Relaxed surfaces of Hf9Ta10O16H13 (I-4m2)

Miller indices refer to the conventional cell with roughly a = 3.5 Å, c = 80.5 Å. A slab's termination, or an adsorbate's site, needn't be the most stable one. Unless it was free, the lattice is the bulk crystal's, which may come from another functional.

A (001) slab (13 H, 9 Hf, 16 O and 10 Ta atoms), relaxed in r2SCAN+rVV10 with the first 38 atoms held:
48
Lattice="3.506 0 0 0 3.506 0 0 0 54.8014" pbc="T T F"
O 1.753 0 12.236
O 0 1.753 12.676
Hf 0 0 13.755
O 1.753 0 14.857
O 0 1.753 15.222
Hf 1.753 1.753 16.333
O 1.753 0 17.486
O 0 1.753 17.712
Hf 0 0 18.851
H 1.753 0 19.968
H 0 1.753 20.124
Ta 1.753 1.753 21.079
H 1.753 0 21.907
Ta 0 0 22.761
H 0 1.753 23.615
Ta 1.753 1.753 24.453
H 1.753 0 25.308
Ta 0 0 26.16
H 0 1.753 27
Ta 1.753 1.753 27.853
H 1.753 0 28.699
Ta 0 0 29.546
H 0 1.753 30.399
Ta 1.753 1.753 31.239
H 1.753 0 32.091
Ta 0 0 32.946
H 0 1.753 33.784
Ta 1.753 1.753 34.638
H 1.753 0 35.492
Ta 0 0 36.32
H 0 1.753 37.275
H 1.753 0 37.431
Hf 1.753 1.753 38.548
O 0 1.753 39.687
O 1.753 0 39.913
Hf 0 0 41.066
O 0 1.753 42.177
O 1.753 0 42.542
O 0 1.753 7.55
Hf 0 0 8.52
O 1.753 0 9.493
O 0 1.753 10.155
Hf 1.753 1.753 11.168
Hf 1.753 1.753 43.64
O 0 1.753 44.665
O 1.753 0 45.297
Hf 0 0 46.279
O 0 1.753 47.253

A (001) slab (13 H, 9 Hf, 16 O and 10 Ta atoms), relaxed in r2SCAN+rVV10 with the first 38 atoms held:
48
Lattice="3.506 0 0 0 3.506 0 0 0 54.8326" pbc="T T F"
O 1.753 0 12.236
O 0 1.753 12.707
Hf 1.753 1.753 13.772
O 1.753 0 14.846
O 0 1.753 15.285
Hf 0 0 16.364
O 1.753 0 17.466
O 0 1.753 17.831
Hf 1.753 1.753 18.942
O 1.753 0 20.096
O 0 1.753 20.321
Hf 0 0 21.46
H 1.753 0 22.577
H 0 1.753 22.733
Ta 1.753 1.753 23.689
H 1.753 0 24.516
Ta 0 0 25.37
H 0 1.753 26.224
Ta 1.753 1.753 27.062
H 1.753 0 27.918
Ta 0 0 28.769
H 0 1.753 29.609
Ta 1.753 1.753 30.462
H 1.753 0 31.309
Ta 0 0 32.156
H 0 1.753 33.009
Ta 1.753 1.753 33.849
H 1.753 0 34.7
Ta 0 0 35.556
H 0 1.753 36.394
Ta 1.753 1.753 37.248
H 1.753 0 38.102
Ta 0 0 38.929
H 0 1.753 39.885
H 1.753 0 40.041
Hf 1.753 1.753 41.158
O 0 1.753 42.297
O 1.753 0 42.522
O 0 1.753 7.561
Hf 1.753 1.753 8.529
O 1.753 0 9.499
O 0 1.753 10.172
Hf 0 0 11.179
Hf 0 0 43.674
O 0 1.753 44.724
O 1.753 0 45.302
Hf 1.753 1.753 46.303
O 0 1.753 47.285

A (107) slab (52 H, 36 Hf, 64 O and 40 Ta atoms), relaxed in r2SCAN+rVV10 with the first 68 atoms held:
192
Lattice="3.506 0 0 -1.753 42.1002 0 0 0 28.4463" pbc="T T F"
H 0 12.253 11.868
O 0 36.543 11.938
O 1.753 30.794 12.019
Hf 1.753 0.953 12.09
Ta 1.753 25.454 12.225
O 1.753 7.729 12.322
O 0 1.981 12.403
Ta 0 20.072 12.417
Hf 0 32.113 12.421
H 0 26.27 12.473
Ta 1.753 14.689 12.61
Hf 0 8.819 12.654
H 1.753 20.887 12.666
O 1.753 33.176 12.745
O 0 39.039 12.699
H 0 15.507 12.859
H 1.753 10.036 13.025
H 0 28.125 13.039
Hf 1.753 40.056 13.009
O 0 4.487 13.166
Ta 0 23.324 13.408
Hf 1.753 29.194 13.364
O 1.753 35.612 13.487
O 0 41.524 13.456
Hf 1.753 5.899 13.597
Ta 1.753 17.941 13.601
H 1.753 24.125 13.652
Ta 0 12.559 13.793
H 0 18.751 13.847
O 0 30.499 13.762
O 0 7.003 13.933
Hf 0 37.059 13.928
H 1.753 13.376 14.042
O 1.753 1.89 14.208
O 1.753 38.078 14.239
Ta 0 26.551 14.392
Hf 0 2.922 14.522
O 0 33.014 14.528
Ta 1.753 21.18 14.588
H 0 9.376 14.656
H 1.753 27.465 14.67
Ta 0 15.81 14.784
H 0 21.995 14.836
Hf 1.753 34.068 14.85
O 1.753 4.325 14.95
Ta 1.753 10.44 14.98
H 1.753 16.614 15.029
O 1.753 40.563 14.996
H 0 11.231 15.221
O 0 35.521 15.292
O 1.753 29.773 15.373
Hf 0 42.032 15.443
Ta 1.753 24.432 15.578
O 1.753 6.707 15.675
O 0 0.959 15.756
Ta 0 19.05 15.771
H 0 25.248 15.827
Hf 0 31.092 15.775
Hf 0 7.797 16.007
Ta 1.753 13.667 15.963
H 1.753 19.866 16.02
O 1.753 32.154 16.099
O 0 38.017 16.053
H 0 14.485 16.213
H 1.753 9.014 16.378
H 0 27.103 16.392
Hf 1.753 39.034 16.363
O 0 3.465 16.52
O 1.753 3.586 7.264
O 0 34.947 7.61
H 0 26.55 7.768
Hf 0 4.784 7.862
O 1.753 6.044 7.974
H 0 11.357 8.033
H 1.753 21.105 8.047
H 0 24.002 8.122
O 0 0.771 8.228
H 0 15.733 8.218
H 1.753 29.344 8.242
Hf 1.753 36.109 8.211
H 1.753 18.615 8.316
O 0 37.405 8.319
Ta 1.753 22.984 8.364
H 0 13.4 8.473
Ta 0 28.354 8.487
O 1.753 32.19 8.543
Ta 1.753 12.438 8.591
Ta 0 17.608 8.553
Hf 1.753 2 8.705
O 1.753 8.775 8.863
Ta 1.753 26.332 9.007
Hf 0 33.337 9.03
O 0 3.18 9.082
O 0 40.153 9.14
Ta 0 21.031 9.223
Ta 1.753 15.632 9.399
O 1.753 34.51 9.406
Hf 0 9.819 9.472
Hf 1.753 41.224 9.614
O 0 5.584 9.731
H 1.753 10.969 9.783
Hf 1.753 30.547 9.866
Hf 1.753 6.945 9.96
O 1.753 0.436 10.081
Ta 0 24.226 10.114
H 0 29.291 10.107
O 1.753 36.842 10.095
Hf 0 38.257 10.24
Ta 1.753 18.872 10.294
H 1.753 25.019 10.378
O 0 31.676 10.367
O 0 7.977 10.544
Ta 0 13.506 10.479
H 0 19.653 10.552
O 1.753 2.875 10.777
H 1.753 14.31 10.768
O 1.753 39.24 10.757
Ta 0 27.582 11.081
O 0 34.087 11.086
Hf 0 4.004 11.16
Ta 1.753 22.158 11.29
H 0 10.394 11.36
O 1.753 5.34 11.524
Ta 0 16.79 11.472
H 0 22.943 11.542
H 1.753 28.42 11.452
Hf 1.753 35.226 11.502
O 1.753 41.619 11.621
Ta 1.753 11.425 11.698
H 1.753 17.584 11.724
Hf 1.753 28.16 16.643
Ta 0 22.326 16.672
Hf 1.753 4.81 16.894
Ta 1.753 16.976 16.877
H 1.753 23.069 16.947
O 1.753 34.573 16.94
O 0 40.513 16.854
Ta 0 11.597 17.084
O 0 29.526 17.144
H 0 17.73 17.181
O 0 5.96 17.294
Hf 0 35.971 17.291
H 1.753 12.368 17.414
O 1.753 37.082 17.668
O 1.753 0.854 17.761
Ta 0 25.576 17.806
Ta 1.753 20.155 17.939
H 0 8.394 17.969
H 0 20.906 17.975
H 1.753 26.529 17.978
Ta 0 14.866 18.091
O 0 32.019 18.057
H 1.753 15.579 18.191
Hf 0 1.835 18.267
Ta 1.753 9.358 18.307
O 1.753 3.295 18.387
H 0 10.209 18.408
O 1.753 39.559 18.367
Hf 1.753 33.059 18.598
O 1.753 28.915 18.671
Ta 1.753 23.43 18.781
O 0 34.457 18.766
Hf 0 40.923 18.854
O 1.753 5.685 19.018
Ta 0 18.075 19.022
Hf 0 30.138 19.129
Hf 0 6.816 19.213
Ta 1.753 12.835 19.235
H 0 24.237 19.306
O 1.753 41.966 19.331
O 0 36.868 19.39
H 1.753 19.04 19.602
H 0 26.189 19.608
H 1.753 8.024 19.727
Ta 0 21.55 19.71
O 1.753 31.178 19.71
Hf 1.753 38.04 19.75
Hf 1.753 27.332 19.8
Ta 1.753 16.144 19.947
Ta 0 10.963 20.1
O 0 2.722 20.158
Hf 1.753 4.074 20.236
O 0 39.273 20.24
H 0 12.857 20.254
H 1.753 22.382 20.481
O 0 28.365 20.494
O 1.753 33.963 20.52
Hf 0 35.269 20.617
H 0 16.995 20.717
O 0 5.228 20.766
H 1.753 11.578 20.926
O 1.753 36.428 21.205

A (105) slab (39 H, 27 Hf, 48 O and 30 Ta atoms), relaxed in r2SCAN+rVV10 with the first 53 atoms held:
144
Lattice="3.506 0 0 -1.753 41.2149 0 0 0 25.1395" pbc="T T F"
O 1.753 36.361 10.646
O 1.753 3.523 10.676
O 0 28.768 10.788
Ta 1.753 12.916 10.926
Ta 0 21.588 11.019
H 0 13.752 11.108
O 1.753 5.956 11.205
H 1.753 22.407 11.197
O 1.753 38.899 11.199
O 0 31.337 11.347
Hf 0 7.07 11.447
Hf 0 40.399 11.525
Ta 1.753 16.238 11.649
Hf 1.753 32.414 11.581
H 1.753 8.313 11.718
Ta 0 24.884 11.737
O 0 0.234 11.754
H 0 17.066 11.829
H 1.753 25.818 11.94
O 0 33.898 11.904
O 0 2.794 12.311
Ta 0 10.89 12.279
Ta 1.753 19.548 12.369
H 1.753 11.725 12.461
O 1.753 28.175 12.453
O 0 36.448 12.459
Hf 1.753 4.236 12.625
H 0 20.379 12.55
Hf 0 29.522 12.746
Hf 1.753 37.487 12.685
O 0 5.363 12.87
Ta 0 14.211 13.002
O 1.753 30.608 12.982
O 0 38.986 13.012
Ta 1.753 22.869 13.092
H 1.753 15.032 13.18
H 0 23.703 13.273
H 0 7.788 13.398
O 1.753 33.096 13.524
O 1.753 0.29 13.56
Ta 1.753 8.874 13.634
Ta 0 17.52 13.722
H 0 25.598 13.686
Hf 0 1.345 13.789
H 0 9.683 13.81
Hf 0 34.574 13.846
H 1.753 18.354 13.903
Hf 1.753 26.689 13.923
O 1.753 2.778 14.101
O 1.753 35.615 14.072
O 0 28.022 14.214
Ta 1.753 12.171 14.352
Ta 0 20.842 14.445
H 0 17.263 7.428
H 1.753 25.927 7.609
O 1.753 6.694 7.697
H 0 14.537 7.683
H 1.753 23.133 7.73
O 1.753 39.737 7.739
H 1.753 11.65 7.756
O 0 31.808 7.766
H 0 20.318 7.863
Ta 1.753 13.545 8.007
Ta 0 22.199 8.099
O 0 1.044 8.188
Hf 0 41.102 8.22
Hf 0 7.784 8.287
Hf 1.753 33.046 8.271
O 0 34.334 8.286
H 1.753 9.071 8.353
Ta 1.753 17.094 8.398
Ta 0 25.673 8.598
O 0 3.823 8.806
O 1.753 29.138 8.911
O 0 37.212 8.927
Ta 0 11.618 8.956
Ta 1.753 20.237 9.076
Hf 1.753 5.037 9.245
Hf 1.753 38.278 9.235
Hf 0 30.307 9.279
O 0 6.195 9.511
Ta 0 14.944 9.635
O 1.753 31.516 9.592
O 0 39.716 9.603
Ta 1.753 23.576 9.724
H 1.753 15.814 9.765
H 0 24.43 9.909
O 1.753 1.052 10.009
H 0 8.546 10.069
O 1.753 33.918 10.069
Hf 0 2.209 10.152
Ta 1.753 9.57 10.22
Hf 0 35.329 10.211
Ta 0 18.247 10.336
H 0 10.366 10.448
H 0 26.38 10.363
Hf 1.753 27.566 10.403
H 1.753 19.03 10.56
H 1.753 21.619 14.545
H 0 13.066 14.632
O 1.753 5.166 14.676
O 1.753 38.163 14.697
Hf 0 6.238 14.947
O 0 30.558 14.871
H 1.753 7.491 14.997
Ta 1.753 15.498 14.993
H 0 16.23 15.058
Ta 0 24.204 15.173
Hf 0 39.488 15.182
H 1.753 25.166 15.314
Hf 1.753 31.675 15.259
O 1.753 40.658 15.297
O 0 33.05 15.374
Ta 0 10.262 15.59
O 0 1.992 15.721
Ta 1.753 18.768 15.715
O 1.753 27.571 15.843
O 0 35.476 15.844
Hf 1.753 3.411 16.09
H 1.753 11.322 16.103
H 0 19.795 16.142
Hf 1.753 36.667 16.143
Hf 0 28.814 16.167
Ta 1.753 22.246 16.284
O 0 4.484 16.408
Ta 0 13.814 16.418
Ta 1.753 8.399 16.615
O 1.753 29.915 16.609
O 0 37.872 16.551
H 0 7.293 16.719
Ta 0 16.749 16.816
H 0 24.752 17.042
Hf 0 0.586 17.092
Hf 1.753 26.035 17.071
O 0 40.634 17.121
O 1.753 32.699 17.164
Hf 0 33.959 17.178
H 0 9.296 17.322
H 1.753 13.506 17.364
H 0 22.084 17.369
H 1.753 17.741 17.46
O 1.753 1.929 17.585
O 0 27.132 17.668
O 1.753 35.195 17.688

A (103) slab (39 H, 27 Hf, 48 O and 30 Ta atoms), relaxed in r2SCAN+rVV10 with the first 54 atoms held:
144
Lattice="3.506 0 0 -1.753 40.614 0 0 0 25.1211" pbc="T T F"
O 1.753 6.148 10.654
H 0 19.74 10.661
O 1.753 33.331 10.668
O 1.753 8.617 10.977
Ta 1.753 22.258 10.99
O 1.753 35.855 10.998
Hf 0 9.747 11.124
H 0 23.102 11.1
Hf 0 37.356 11.194
H 1.753 11.009 11.289
O 1.753 38.412 11.332
Ta 1.753 25.628 11.43
H 0 26.475 11.541
Ta 0 13.624 11.63
O 0 0.374 11.668
H 1.753 14.471 11.741
H 0 28.398 11.792
Hf 1.753 1.896 11.867
Hf 1.753 29.505 11.936
O 0 2.961 12.006
Ta 0 16.994 12.07
O 0 30.858 12.113
H 1.753 17.827 12.179
O 0 5.559 12.345
Hf 1.753 7.023 12.536
Ta 0 20.352 12.509
O 0 33.466 12.454
H 1.753 21.198 12.619
Hf 1.753 34.558 12.596
O 0 8.167 12.686
O 0 36.064 12.793
Ta 0 23.723 12.949
H 0 10.627 13.007
H 1.753 24.554 13.058
O 0 38.652 13.131
Ta 1.753 11.73 13.151
H 0 12.55 13.258
Hf 1.753 39.706 13.268
Ta 0 27.068 13.386
O 1.753 0.613 13.467
H 1.753 28.016 13.51
Ta 1.753 15.075 13.588
H 0 15.923 13.698
O 1.753 3.17 13.801
O 1.753 30.408 13.822
Hf 0 4.24 13.941
Ta 1.753 18.446 14.028
Hf 0 31.775 14.001
O 1.753 5.694 14.131
H 0 19.286 14.138
O 1.753 32.877 14.145
O 1.753 8.163 14.453
Ta 1.753 21.804 14.466
O 1.753 35.401 14.474
H 0 26.278 7.17
O 1.753 9.112 7.441
H 1.753 14.459 7.361
O 1.753 36.386 7.473
H 0 23.539 7.574
H 1.753 17.594 7.718
O 1.753 38.931 7.689
H 1.753 11.581 7.838
Hf 0 37.799 7.833
Hf 0 10.259 7.933
H 1.753 20.703 7.957
Ta 1.753 22.612 7.996
O 0 1.14 8.098
Ta 1.753 26.097 8.227
Ta 0 14.459 8.342
H 0 28.637 8.33
O 0 3.634 8.403
Hf 1.753 2.452 8.524
O 0 31.066 8.494
Ta 0 17.347 8.644
Hf 1.753 29.841 8.725
O 0 6.364 8.778
O 0 33.975 8.874
Hf 1.753 7.582 9.096
Ta 0 20.766 9.116
Hf 1.753 35.077 9.092
O 0 8.768 9.264
O 0 36.532 9.33
Ta 0 24.13 9.508
O 0 39.129 9.511
Hf 1.753 40.284 9.547
H 0 11.183 9.65
H 1.753 24.962 9.647
Ta 1.753 12.193 9.715
H 0 13.097 9.722
O 1.753 1.059 9.941
Ta 0 27.562 9.933
H 1.753 28.495 10.14
O 1.753 3.642 10.227
Hf 0 4.839 10.246
Ta 1.753 15.563 10.21
H 0 16.426 10.267
Hf 0 32.264 10.317
O 1.753 30.929 10.359
Ta 1.753 18.893 10.568
H 0 22.595 14.528
Hf 0 9.256 14.65
H 1.753 10.545 14.714
Ta 1.753 25.166 14.799
H 0 25.984 14.901
Hf 0 36.701 14.882
O 1.753 37.918 14.897
Ta 0 13.187 14.994
H 1.753 14.012 15.112
H 0 27.921 15.145
O 1.753 40.515 15.195
H 1.753 17.253 15.539
Hf 1.753 29.001 15.459
Hf 1.753 1.283 15.602
O 0 2.448 15.625
Ta 0 16.508 15.583
O 0 30.259 15.616
O 0 5.046 15.809
Ta 0 19.909 15.9
O 0 32.708 15.906
Hf 1.753 6.498 16.051
Hf 1.753 33.957 16.088
O 0 7.607 16.24
Ta 0 23.585 16.174
H 1.753 20.996 16.288
O 0 35.171 16.343
Ta 1.753 11.606 16.417
H 0 10.432 16.518
Hf 1.753 39.094 16.598
Ta 0 26.337 16.679
O 0 37.919 16.731
H 1.753 25.05 16.85
Ta 1.753 14.394 16.883
H 0 12.889 16.985
O 0 40.417 17.031
Ta 1.753 18.191 17.127
H 1.753 27.388 17.061
Hf 0 3.769 17.302
H 0 15.33 17.329
O 1.753 2.634 17.449
Hf 0 31.316 17.367
O 1.753 30.131 17.457
O 1.753 5.181 17.665
O 1.753 32.672 17.747
H 0 19.159 17.751
